Relaxed structures from a DFT study of these cases:
- Mo(CO)6 adsorbed on a full inhibitor layer of methanesulfonic acid (bound by MeSO3H → CH3SO3* + ½ H2; 5.9 per nm²) on bare Mo(110)
- the reaction [CH3O3S]* + Mo(CO)6 → [CH3O3S]Mo(CO)5* + CO at a full inhibitor layer of methanesulfonic acid (bound by MeSO3H → CH3SO3* + ½ H2; 5.9 per nm²) on bare Mo(110)
- the reaction Mo(CO)6 → Mo(CO)5* + CO* at a full inhibitor layer of methanesulfonic acid (bound by MeSO3H → CH3SO3* + ½ H2; 5.9 per nm²) on bare Mo(110)
- Mo(CO)6 adsorbed on a full inhibitor layer of methanesulfonic acid (bound by MeSO3H → CH3SO3* + ½ H2; 5.9 per nm²), less one molecule per cell, on bare Mo(110)
- the reaction Mo(CO)6 → Mo(CO)5* + CO* at a full inhibitor layer of methanesulfonic acid (bound by MeSO3H → CH3SO3* + ½ H2; 5.9 per nm²), less one molecule per cell, on bare Mo(110)
- the reaction [CH3O3S]* + Mo(CO)6 → [CH3O3S]Mo(CO)5* + CO at a full inhibitor layer of methanesulfonic acid (bound by MeSO3H → CH3SO3* + ½ H2; 5.9 per nm²), less one molecule per cell, on bare Mo(110)

They can include metastable forms and reference structures, such as a clean host or a free molecule. Learned potentials proposed many of the starting structures, and made any amorphous part.

A slab (C14H24Mo89O30S8), relaxed in r2SCAN+rVV10 with the first 44 atoms held:
165
Lattice="12.9631 0 0 -6.1003 11.8623 0 0 0 30" pbc="T T F"
Mo 6.482 0 6
Mo 9.15 0.539 6
Mo 11.819 1.078 6
Mo 1.525 1.618 6
Mo 4.194 2.157 6
Mo 6.863 2.696 6
Mo 9.532 3.235 6
Mo -0.762 3.774 6
Mo 1.906 4.314 6
Mo 4.575 4.853 6
Mo 7.244 5.392 6
Mo -3.05 5.931 6
Mo -0.381 6.47 6
Mo 2.288 7.01 6
Mo 4.957 7.549 6
Mo 7.625 8.088 6
Mo -2.669 8.627 6
Mo 0 9.166 6
Mo 2.669 9.706 6
Mo 5.338 10.245 6
Mo -4.957 10.784 6
Mo -2.288 11.323 6
Mo 0 0 8.223
Mo 2.669 0.539 8.223
Mo 5.338 1.078 8.223
Mo 8.007 1.618 8.223
Mo 10.676 2.157 8.223
Mo 0.381 2.696 8.223
Mo 3.05 3.235 8.223
Mo 5.719 3.774 8.223
Mo 8.388 4.314 8.223
Mo -1.906 4.853 8.223
Mo 0.763 5.392 8.223
Mo 3.431 5.931 8.223
Mo 6.1 6.47 8.223
Mo 8.769 7.01 8.223
Mo -1.525 7.549 8.223
Mo 1.144 8.088 8.223
Mo 3.813 8.627 8.223
Mo 6.482 9.166 8.223
Mo -3.813 9.706 8.223
Mo -1.144 10.245 8.223
Mo 1.525 10.784 8.223
Mo 4.194 11.323 8.223
Mo 1.525 1.614 10.448
Mo 4.205 2.162 10.425
Mo 4.561 4.851 10.427
Mo 7.242 5.394 10.442
Mo -3.033 5.932 10.45
Mo 4.95 7.55 10.441
Mo -2.666 8.613 10.438
Mo 5.339 10.259 10.441
Mo -2.281 11.321 10.445
Mo 9.161 0.545 10.457
Mo 11.808 1.075 10.457
Mo 6.861 2.701 10.462
Mo 9.543 3.241 10.463
Mo -0.769 3.767 10.467
Mo 1.905 4.312 10.468
Mo -0.388 6.462 10.466
Mo 2.275 7.01 10.475
Mo 7.624 8.09 10.45
Mo -0.006 9.152 10.459
Mo 2.675 9.717 10.451
Mo -4.958 10.784 10.455
Mo 0.39 11.86 10.466
Mo 2.73 0.579 12.577
Mo 5.353 1.042 12.621
Mo 7.98 1.675 12.602
Mo 0.355 2.619 12.596
Mo 3.081 3.258 12.611
Mo 5.692 3.757 12.621
Mo 8.417 4.385 12.587
Mo 0.784 5.333 12.626
Mo 3.413 5.973 12.632
Mo 6.037 6.427 12.576
Mo 8.734 7.056 12.593
Mo 1.127 8.053 12.626
Mo 3.844 8.693 12.579
Mo 6.478 9.156 12.605
Mo -3.807 9.714 12.591
Mo -1.174 10.181 12.597
Mo 1.538 10.818 12.61
Mo -6.067 11.807 12.622
Mo 10.667 2.157 12.686
Mo -1.898 4.854 12.691
Mo -1.537 7.529 12.693
Mo 4.203 11.348 12.688
O 7.768 1.977 14.737
O 8.42 7.259 14.711
O 2.692 0.481 14.813
O 5.489 0.74 14.821
O 0.542 2.613 14.814
O 2.876 3.384 14.8
O 5.936 3.627 14.811
O 8.273 4.355 14.778
O 0.997 4.999 14.824
O 6.107 6.504 14.801
O -1.814 7.413 14.847
O 1.424 7.937 14.85
O 3.752 8.701 14.774
O 6.572 8.897 14.817
O -3.864 9.938 14.779
O -1.045 10.212 14.833
O 1.279 10.966 14.783
O -5.723 11.578 14.809
O 10.482 2.035 14.884
O -1.785 4.993 14.904
O 3.297 6.305 14.868
O 4.396 11.475 14.863
S 7.328 3.306 15.19
S 1.489 3.667 15.209
S 7.061 7.553 15.184
S 2.827 7.654 15.225
S -4.335 11.269 15.197
S -0.1 11.274 15.215
S 10.357 0.815 15.724
S -1.935 6.219 15.731
H -0.347 1.187 16.297
H 0.356 6.428 16.27
O 9.217 0.758 16.606
O -3.068 6.195 16.617
C 11.727 0.899 16.842
C -0.563 6.383 16.837
C 7.379 3.25 16.942
C 7.188 7.54 16.937
C 1.542 3.636 16.968
C 2.861 7.767 16.985
C -4.315 11.198 16.957
C 0.001 11.304 16.97
H 6.958 0.066 17.221
H 8.338 2.818 17.222
H 7.455 6.531 17.238
H 8.003 8.209 17.205
H 2.567 8.784 17.239
H 6.557 2.619 17.278
H 2.069 2.728 17.256
H 7.272 4.266 17.311
H 2.093 4.512 17.301
O 4.783 5.188 17.3
H 3.879 7.566 17.307
H 0.164 10.281 17.306
H -5.089 10.502 17.271
H -3.33 10.844 17.257
H 5.73 11.787 17.314
H 1.593 0.326 17.359
H 0.524 3.64 17.351
H 2.171 7.042 17.411
H -0.747 7.316 17.368
H 6.239 7.862 17.358
H -0.929 11.704 17.368
H -0.59 5.551 17.538
H 11.445 1.649 17.58
C 4.669 4.754 18.352
O 3.625 1.179 19.071
C 3.913 2.202 19.506
O 1.385 4.976 20.127
C 2.476 4.631 20.194
O 7.492 3.079 20.316
C 6.403 3.426 20.297
Mo 4.434 4.03 20.255
C 4.981 5.88 20.975
O 5.288 6.918 21.345
C 4.18 3.328 22.176
O 4.039 2.935 23.239

A slab (C14H24Mo89O30S8), relaxed in r2SCAN+rVV10 with the first 44 atoms held:
165
Lattice="12.9631 0 0 -6.1003 11.8623 0 0 0 30" pbc="T T F"
Mo 6.482 0 6
Mo 9.15 0.539 6
Mo 11.819 1.078 6
Mo 1.525 1.618 6
Mo 4.194 2.157 6
Mo 6.863 2.696 6
Mo 9.532 3.235 6
Mo -0.762 3.774 6
Mo 1.906 4.314 6
Mo 4.575 4.853 6
Mo 7.244 5.392 6
Mo -3.05 5.931 6
Mo -0.381 6.47 6
Mo 2.288 7.01 6
Mo 4.957 7.549 6
Mo 7.625 8.088 6
Mo -2.669 8.627 6
Mo 0 9.166 6
Mo 2.669 9.706 6
Mo 5.338 10.245 6
Mo -4.957 10.784 6
Mo -2.288 11.323 6
Mo 0 0 8.223
Mo 2.669 0.539 8.223
Mo 5.338 1.078 8.223
Mo 8.007 1.618 8.223
Mo 10.676 2.157 8.223
Mo 0.381 2.696 8.223
Mo 3.05 3.235 8.223
Mo 5.719 3.774 8.223
Mo 8.388 4.314 8.223
Mo -1.906 4.853 8.223
Mo 0.763 5.392 8.223
Mo 3.431 5.931 8.223
Mo 6.1 6.47 8.223
Mo 8.769 7.01 8.223
Mo -1.525 7.549 8.223
Mo 1.144 8.088 8.223
Mo 3.813 8.627 8.223
Mo 6.482 9.166 8.223
Mo -3.813 9.706 8.223
Mo -1.144 10.245 8.223
Mo 1.525 10.784 8.223
Mo 4.194 11.323 8.223
Mo 1.523 1.614 10.448
Mo 4.205 2.16 10.423
Mo 4.561 4.851 10.425
Mo 7.243 5.395 10.443
Mo 4.951 7.55 10.443
Mo -2.666 8.613 10.438
Mo 5.339 10.26 10.441
Mo -2.281 11.32 10.444
Mo 9.16 0.546 10.459
Mo 11.807 1.075 10.457
Mo 6.862 2.7 10.462
Mo 9.542 3.241 10.464
Mo -0.77 3.767 10.468
Mo 1.904 4.312 10.466
Mo -3.033 5.932 10.45
Mo -0.388 6.462 10.467
Mo 2.275 7.011 10.474
Mo 7.624 8.09 10.45
Mo -0.005 9.152 10.459
Mo 2.676 9.717 10.451
Mo -4.958 10.784 10.456
Mo 0.39 11.86 10.467
Mo 2.728 0.578 12.577
Mo 5.353 1.039 12.621
Mo 7.977 1.679 12.607
Mo 0.353 2.619 12.597
Mo 3.079 3.255 12.603
Mo 5.69 3.758 12.613
Mo 8.415 4.388 12.592
Mo 0.786 5.332 12.626
Mo 3.415 5.97 12.628
Mo 6.038 6.427 12.578
Mo 8.734 7.057 12.592
Mo 1.131 8.051 12.629
Mo 3.846 8.692 12.58
Mo 6.479 9.157 12.605
Mo -3.806 9.715 12.593
Mo -1.173 10.179 12.596
Mo 1.539 10.817 12.61
Mo -6.069 11.808 12.623
Mo 10.665 2.16 12.687
Mo -1.9 4.854 12.692
Mo -1.534 7.528 12.693
Mo 4.2 11.35 12.691
O 7.75 1.989 14.747
O 8.426 7.263 14.705
O 2.688 0.486 14.813
O 5.487 0.732 14.824
O 0.549 2.617 14.821
O 2.886 3.379 14.781
O 5.909 3.632 14.792
O 8.247 4.365 14.789
O 1.01 5 14.826
O 6.113 6.508 14.814
O -1.805 7.411 14.846
O 3.765 8.686 14.777
O 6.577 8.9 14.811
O -3.865 9.942 14.782
O -1.041 10.204 14.829
O 1.282 10.963 14.779
O -5.726 11.58 14.809
O 10.473 2.047 14.88
O -1.782 4.991 14.902
O 3.315 6.288 14.857
O 1.439 7.921 14.858
O 4.379 11.487 14.87
S 7.298 3.316 15.191
S 1.505 3.667 15.206
S 2.843 7.634 15.225
S 7.07 7.56 15.187
S -4.338 11.273 15.198
S -0.098 11.267 15.214
S 10.345 0.831 15.727
S -1.931 6.217 15.729
H -0.356 1.197 16.288
H 0.36 6.412 16.276
O 9.207 0.785 16.611
O -3.066 6.195 16.612
C 11.72 0.914 16.838
C -0.562 6.373 16.839
C 7.291 3.275 16.944
C 7.214 7.563 16.936
C 1.595 3.633 16.961
C 2.896 7.713 16.985
C -4.322 11.205 16.958
C 0.011 11.285 16.968
H 6.969 0.047 17.218
H 6.544 2.543 17.248
H 2.057 2.686 17.232
H 7.479 6.556 17.247
H 8.035 8.232 17.185
H 8.284 2.979 17.272
H 7.021 4.269 17.291
H 2.229 4.46 17.279
H 3.902 7.44 17.294
H 2.662 8.738 17.268
H 0.178 10.26 17.293
H -5.093 10.503 17.269
H -3.336 10.862 17.263
H 5.722 11.802 17.312
H 1.574 0.334 17.355
H 0.593 3.718 17.374
H 2.167 7.018 17.399
H -0.742 7.308 17.369
H 6.27 7.892 17.365
H -0.916 11.682 17.374
H -0.598 5.543 17.541
H 11.445 1.667 17.576
O 5.116 5.605 18.531
O 3.721 1.325 18.8
C 4.662 4.95 19.356
C 3.759 2.214 19.527
O 0.939 4.802 19.986
C 1.977 4.423 20.29
Mo 3.85 3.786 20.825
C 5.737 3.174 21.382
O 6.786 2.829 21.675
C 3.972 5.363 22.149
C 3.022 2.598 22.294
O 4.03 6.243 22.877
O 2.562 1.932 23.101

A slab (C8H24Mo88O24S8), relaxed in r2SCAN+rVV10 with the first 44 atoms held:
152
Lattice="12.9631 0 0 -6.1003 11.8623 0 0 0 25" pbc="T T F"
Mo 6.482 0 6
Mo 9.15 0.539 6
Mo 11.819 1.078 6
Mo 1.525 1.618 6
Mo 4.194 2.157 6
Mo 6.863 2.696 6
Mo 9.532 3.235 6
Mo -0.762 3.774 6
Mo 1.906 4.314 6
Mo 4.575 4.853 6
Mo 7.244 5.392 6
Mo -3.05 5.931 6
Mo -0.381 6.47 6
Mo 2.288 7.01 6
Mo 4.957 7.549 6
Mo 7.625 8.088 6
Mo -2.669 8.627 6
Mo 0 9.166 6
Mo 2.669 9.706 6
Mo 5.338 10.245 6
Mo -4.957 10.784 6
Mo -2.288 11.323 6
Mo 0 0 8.223
Mo 2.669 0.539 8.223
Mo 5.338 1.078 8.223
Mo 8.007 1.618 8.223
Mo 10.676 2.157 8.223
Mo 0.381 2.696 8.223
Mo 3.05 3.235 8.223
Mo 5.719 3.774 8.223
Mo 8.388 4.314 8.223
Mo -1.906 4.853 8.223
Mo 0.763 5.392 8.223
Mo 3.431 5.931 8.223
Mo 6.1 6.47 8.223
Mo 8.769 7.01 8.223
Mo -1.525 7.549 8.223
Mo 1.144 8.088 8.223
Mo 3.813 8.627 8.223
Mo 6.482 9.166 8.223
Mo -3.813 9.706 8.223
Mo -1.144 10.245 8.223
Mo 1.525 10.784 8.223
Mo 4.194 11.323 8.223
Mo 4.203 2.16 10.423
Mo 4.56 4.853 10.425
Mo 7.25 5.395 10.437
Mo 4.95 7.562 10.445
Mo -2.666 8.614 10.44
Mo -2.286 11.32 10.444
Mo 9.161 0.537 10.466
Mo 11.81 1.077 10.463
Mo 1.522 1.616 10.451
Mo 6.865 2.698 10.459
Mo 9.547 3.239 10.462
Mo -0.769 3.769 10.469
Mo 1.9 4.305 10.458
Mo -3.033 5.935 10.451
Mo -0.388 6.462 10.463
Mo 2.271 7.006 10.473
Mo 7.625 8.095 10.452
Mo -0.006 9.154 10.466
Mo 2.675 9.711 10.459
Mo 5.335 10.26 10.451
Mo -4.961 10.784 10.461
Mo 0.39 11.859 10.468
Mo 6.083 6.409 12.544
Mo 2.716 0.583 12.578
Mo 5.349 1.045 12.611
Mo 7.982 1.674 12.604
Mo 0.359 2.637 12.611
Mo 3.087 3.265 12.598
Mo 5.699 3.757 12.604
Mo 8.432 4.375 12.585
Mo 0.798 5.345 12.619
Mo 3.403 5.976 12.578
Mo 8.735 7.067 12.604
Mo 1.092 8.08 12.632
Mo 3.855 8.626 12.583
Mo 6.457 9.15 12.622
Mo -3.814 9.713 12.596
Mo -1.188 10.197 12.594
Mo 1.54 10.812 12.628
Mo -6.069 11.811 12.625
Mo 10.674 2.164 12.671
Mo -1.892 4.859 12.692
Mo -1.535 7.528 12.696
Mo 4.188 11.312 12.694
O 3.646 7.417 14.466
O 8.408 7.289 14.73
O 2.676 0.479 14.819
O 5.448 0.771 14.821
O 7.756 1.971 14.751
O 0.588 2.712 14.834
O 2.946 3.407 14.786
O 5.92 3.619 14.78
O 8.261 4.348 14.78
O 1.141 5.085 14.803
O 6.14 6.408 14.767
O -3.898 9.933 14.788
O -1.083 10.238 14.834
O 1.237 11.007 14.793
O -5.743 11.581 14.826
O 10.479 2.108 14.875
O -1.726 4.979 14.889
O -1.808 7.397 14.853
O 1.33 8.016 14.903
O 6.476 8.827 14.859
O 4.46 11.555 14.875
S 7.307 3.304 15.181
S 1.574 3.738 15.216
S 7.03 7.496 15.193
S -4.353 11.269 15.202
S -0.147 11.306 15.215
S 2.634 7.735 15.542
H 3.164 10.028 15.554
S 10.394 0.9 15.728
S -1.92 6.195 15.726
H -0.307 1.304 16.272
C 3.209 9.22 16.274
H 0.372 6.341 16.369
O 9.262 0.811 16.618
O -3.078 6.138 16.579
O 2.62 6.735 16.578
H 4.239 9.051 16.585
C 11.771 1.03 16.831
C 7.293 3.278 16.935
C -0.584 6.348 16.869
C 7.116 7.414 16.946
C 1.651 3.728 16.972
C -4.321 11.199 16.965
C -0.046 11.329 16.973
H 2.57 9.428 17.13
H 6.928 0.066 17.228
H 6.582 2.514 17.243
H 7.622 6.483 17.19
H 11.881 0.076 17.342
H 2.17 2.814 17.257
H 8.297 3.036 17.272
H 6.971 4.26 17.273
H 2.207 4.613 17.276
H 6.104 7.458 17.343
H 7.728 8.244 17.291
H 0.082 10.301 17.308
H -5.109 10.521 17.287
H -3.344 10.816 17.253
H 1.609 0.334 17.364
H 0.636 3.743 17.361
H -0.752 7.301 17.369
H -0.964 11.759 17.368
H 11.489 1.808 17.541
H -0.683 5.539 17.59

A slab (C14H24Mo89O30S8), relaxed in r2SCAN+rVV10 with the first 44 atoms held:
165
Lattice="12.9631 0 0 -6.1003 11.8623 0 0 0 30" pbc="T T F"
Mo 6.482 0 6
Mo 9.15 0.539 6
Mo 11.819 1.078 6
Mo 1.525 1.618 6
Mo 4.194 2.157 6
Mo 6.863 2.696 6
Mo 9.532 3.235 6
Mo -0.762 3.774 6
Mo 1.906 4.314 6
Mo 4.575 4.853 6
Mo 7.244 5.392 6
Mo -3.05 5.931 6
Mo -0.381 6.47 6
Mo 2.288 7.01 6
Mo 4.957 7.549 6
Mo 7.625 8.088 6
Mo -2.669 8.627 6
Mo 0 9.166 6
Mo 2.669 9.706 6
Mo 5.338 10.245 6
Mo -4.957 10.784 6
Mo -2.288 11.323 6
Mo 0 0 8.223
Mo 2.669 0.539 8.223
Mo 5.338 1.078 8.223
Mo 8.007 1.618 8.223
Mo 10.676 2.157 8.223
Mo 0.381 2.696 8.223
Mo 3.05 3.235 8.223
Mo 5.719 3.774 8.223
Mo 8.388 4.314 8.223
Mo -1.906 4.853 8.223
Mo 0.763 5.392 8.223
Mo 3.431 5.931 8.223
Mo 6.1 6.47 8.223
Mo 8.769 7.01 8.223
Mo -1.525 7.549 8.223
Mo 1.144 8.088 8.223
Mo 3.813 8.627 8.223
Mo 6.482 9.166 8.223
Mo -3.813 9.706 8.223
Mo -1.144 10.245 8.223
Mo 1.525 10.784 8.223
Mo 4.194 11.323 8.223
Mo 1.516 1.608 10.441
Mo 4.196 2.158 10.413
Mo 4.563 4.854 10.427
Mo 7.255 5.4 10.433
Mo -3.02 5.939 10.448
Mo 4.949 7.559 10.449
Mo 7.625 8.092 10.448
Mo -2.662 8.617 10.434
Mo -2.288 11.314 10.437
Mo 9.157 0.538 10.465
Mo 11.8 1.071 10.454
Mo 6.866 2.702 10.45
Mo 9.547 3.244 10.459
Mo -0.767 3.771 10.469
Mo 1.897 4.311 10.461
Mo -0.375 6.47 10.479
Mo 2.277 7.021 10.476
Mo 0.004 9.152 10.476
Mo 2.677 9.707 10.477
Mo 5.322 10.248 10.463
Mo -4.971 10.779 10.455
Mo 0.391 11.857 10.46
Mo 2.7 0.566 12.57
Mo 5.327 1.068 12.579
Mo 7.976 1.684 12.598
Mo 0.337 2.623 12.586
Mo 3.057 3.214 12.585
Mo 5.706 3.754 12.576
Mo 8.439 4.394 12.579
Mo 0.822 5.353 12.64
Mo 3.465 5.911 12.576
Mo 6.088 6.434 12.563
Mo 8.759 7.065 12.59
Mo 6.459 9.142 12.619
Mo -3.816 9.716 12.588
Mo -1.191 10.198 12.593
Mo 1.508 10.842 12.627
Mo 6.878 11.808 12.621
Mo 10.661 2.168 12.672
Mo -1.88 4.865 12.692
Mo -1.516 7.542 12.7
Mo 1.146 8.082 12.69
Mo 3.821 8.628 12.672
Mo 4.179 11.342 12.701
O 7.734 1.998 14.743
O 5.922 3.661 14.744
O 6.235 6.461 14.75
O 8.497 7.312 14.714
O 2.643 0.468 14.816
O 5.35 0.871 14.762
O 0.462 2.65 14.798
O 2.844 3.201 14.76
O 8.27 4.367 14.769
O 1.141 4.992 14.841
O 3.803 5.649 14.796
O -1.746 7.429 14.844
O 6.575 8.868 14.841
O -3.9 9.929 14.768
O -1.153 10.322 14.822
O 1.136 11.137 14.778
O -5.766 11.563 14.809
O 10.515 2.136 14.857
O -1.703 5.008 14.876
O 3.766 8.351 14.887
O 4.389 11.578 14.899
O 1.343 8.277 14.997
S 7.303 3.337 15.175
S 1.498 3.61 15.206
S 7.127 7.545 15.189
S -4.379 11.252 15.198
S -0.249 11.417 15.197
S 10.385 0.946 15.732
S -1.861 6.226 15.721
C 4.176 5.393 15.841
S 2.59 8.35 15.779
H 2.653 10.672 16.015
H -0.303 1.222 16.293
H 0.442 6.405 16.313
O 9.247 0.942 16.619
O -3.007 6.184 16.587
C 2.711 9.835 16.689
C 11.755 1.015 16.846
C -0.503 6.362 16.836
O 2.638 7.29 16.805
C 7.26 3.337 16.924
C 7.188 7.448 16.936
C 1.584 3.555 16.959
C -4.365 11.16 16.959
C -0.223 11.502 16.956
H 6.773 0.188 17.245
H 2.051 2.61 17.231
H 6.528 2.597 17.239
H 6.942 4.327 17.239
H 7.664 6.502 17.184
H 3.687 9.809 17.168
H 4.975 0.161 17.271
H 8.255 3.086 17.282
H 2.204 4.389 17.285
H 6.166 7.514 17.306
H 7.807 8.261 17.306
H -5.175 10.502 17.265
H -3.401 10.749 17.254
H 11.798 0.063 17.373
H 1.586 0.292 17.373
H 0.579 3.632 17.365
H -0.684 7.284 17.388
H 1.923 9.867 17.434
H -0.206 10.489 17.353
H 11.514 1.817 17.542
H -0.566 5.519 17.52
C 4.377 5.659 18.947
O 5.154 4.82 19.022
Mo 2.978 7.15 19.111
C 4.461 8.55 19.157
O 5.305 9.316 19.31
C 1.54 5.742 19.438
C 1.555 8.556 19.496
O 0.773 4.963 19.791
O 0.746 9.316 19.791
C 3.266 7.026 21.036
O 3.438 6.962 22.175

A slab (C14H24Mo89O30S8), relaxed in r2SCAN+rVV10 with the first 44 atoms held:
165
Lattice="12.9631 0 0 -6.1003 11.8623 0 0 0 30" pbc="T T F"
Mo 6.482 0 6
Mo 9.15 0.539 6
Mo 11.819 1.078 6
Mo 1.525 1.618 6
Mo 4.194 2.157 6
Mo 6.863 2.696 6
Mo 9.532 3.235 6
Mo -0.762 3.774 6
Mo 1.906 4.314 6
Mo 4.575 4.853 6
Mo 7.244 5.392 6
Mo -3.05 5.931 6
Mo -0.381 6.47 6
Mo 2.288 7.01 6
Mo 4.957 7.549 6
Mo 7.625 8.088 6
Mo -2.669 8.627 6
Mo 0 9.166 6
Mo 2.669 9.706 6
Mo 5.338 10.245 6
Mo -4.957 10.784 6
Mo -2.288 11.323 6
Mo 0 0 8.223
Mo 2.669 0.539 8.223
Mo 5.338 1.078 8.223
Mo 8.007 1.618 8.223
Mo 10.676 2.157 8.223
Mo 0.381 2.696 8.223
Mo 3.05 3.235 8.223
Mo 5.719 3.774 8.223
Mo 8.388 4.314 8.223
Mo -1.906 4.853 8.223
Mo 0.763 5.392 8.223
Mo 3.431 5.931 8.223
Mo 6.1 6.47 8.223
Mo 8.769 7.01 8.223
Mo -1.525 7.549 8.223
Mo 1.144 8.088 8.223
Mo 3.813 8.627 8.223
Mo 6.482 9.166 8.223
Mo -3.813 9.706 8.223
Mo -1.144 10.245 8.223
Mo 1.525 10.784 8.223
Mo 4.194 11.323 8.223
Mo 1.521 1.615 10.45
Mo 4.204 2.16 10.421
Mo 4.559 4.854 10.424
Mo 7.25 5.395 10.437
Mo 4.949 7.561 10.447
Mo -2.666 8.614 10.439
Mo -2.286 11.319 10.443
Mo 9.162 0.538 10.464
Mo 11.811 1.077 10.46
Mo 6.865 2.699 10.458
Mo 9.547 3.241 10.462
Mo -0.768 3.769 10.468
Mo 1.9 4.307 10.458
Mo -3.033 5.936 10.45
Mo -0.388 6.461 10.463
Mo 2.271 7.006 10.472
Mo 7.623 8.094 10.452
Mo -0.004 9.154 10.468
Mo 2.678 9.71 10.462
Mo 5.334 10.258 10.455
Mo -4.962 10.783 10.461
Mo 0.392 11.858 10.467
Mo 6.08 6.409 12.548
Mo 2.713 0.582 12.58
Mo 5.348 1.048 12.604
Mo 7.982 1.674 12.602
Mo 0.357 2.642 12.61
Mo 3.089 3.258 12.593
Mo 5.7 3.759 12.604
Mo 8.435 4.375 12.589
Mo 0.802 5.348 12.62
Mo 3.401 5.973 12.58
Mo 8.735 7.065 12.603
Mo 1.093 8.083 12.627
Mo 3.852 8.616 12.587
Mo 6.456 9.148 12.626
Mo -3.814 9.711 12.596
Mo -1.191 10.199 12.596
Mo 1.54 10.817 12.633
Mo -6.065 11.812 12.625
Mo 10.676 2.17 12.671
Mo -1.891 4.862 12.693
Mo -1.533 7.53 12.699
Mo 4.192 11.322 12.693
O 3.618 7.357 14.535
O 7.753 1.964 14.737
O 8.413 7.282 14.725
O 2.674 0.471 14.823
O 5.429 0.793 14.8
O 0.587 2.736 14.818
O 2.96 3.382 14.775
O 5.925 3.622 14.773
O 8.268 4.336 14.784
O 1.2 5.1 14.822
O 6.144 6.404 14.763
O -3.9 9.927 14.781
O -1.102 10.26 14.828
O 1.212 11.028 14.793
O -5.741 11.577 14.819
O 10.493 2.138 14.867
O -1.701 4.984 14.878
O -1.792 7.403 14.852
O 1.311 8.019 14.947
O 6.482 8.819 14.867
O 4.511 11.592 14.855
S 7.308 3.295 15.184
S 1.596 3.733 15.213
S 7.038 7.486 15.199
S -4.355 11.26 15.207
S -0.171 11.331 15.214
H 3.158 10.047 15.274
S 2.631 7.82 15.56
S 10.424 0.926 15.72
S -1.902 6.196 15.721
C 3.243 9.357 16.105
H -0.28 1.305 16.275
H 0.38 6.353 16.366
H 4.291 9.233 16.369
O 9.282 0.814 16.595
O -3.066 6.131 16.565
O 2.613 6.916 16.717
C 11.788 1.062 16.832
C 7.289 3.238 16.933
C -0.574 6.339 16.87
C 7.123 7.385 16.947
H 2.646 9.708 16.944
C 1.673 3.688 16.964
C -4.336 11.178 16.968
C -0.089 11.372 16.968
H 6.886 0.105 17.232
H 6.458 2.602 17.229
H 2.152 2.75 17.238
H 7.645 6.461 17.184
H 8.238 2.815 17.252
H 7.14 4.248 17.305
H 2.276 4.536 17.282
H 6.107 7.4 17.336
H 7.707 8.226 17.314
H 0.024 10.349 17.32
H -5.141 10.515 17.281
H -3.369 10.776 17.263
H 11.872 0.119 17.37
H 1.609 0.312 17.375
H 0.665 3.749 17.365
H -0.752 7.276 17.398
H -1.007 11.814 17.35
H 11.515 1.864 17.517
H -0.667 5.507 17.564
C 10.364 4.136 18.773
O 5.152 4.802 18.904
C 4.368 5.637 18.889
C 4.379 8.575 18.935
Mo 2.956 7.117 19.014
O 5.169 9.403 19.036
O 9.464 4.537 19.319
C 1.522 8.543 19.26
C 1.525 5.737 19.48
O 0.714 9.325 19.491
O 0.749 5.001 19.897
C 3.267 7.18 20.941
O 3.454 7.219 22.077
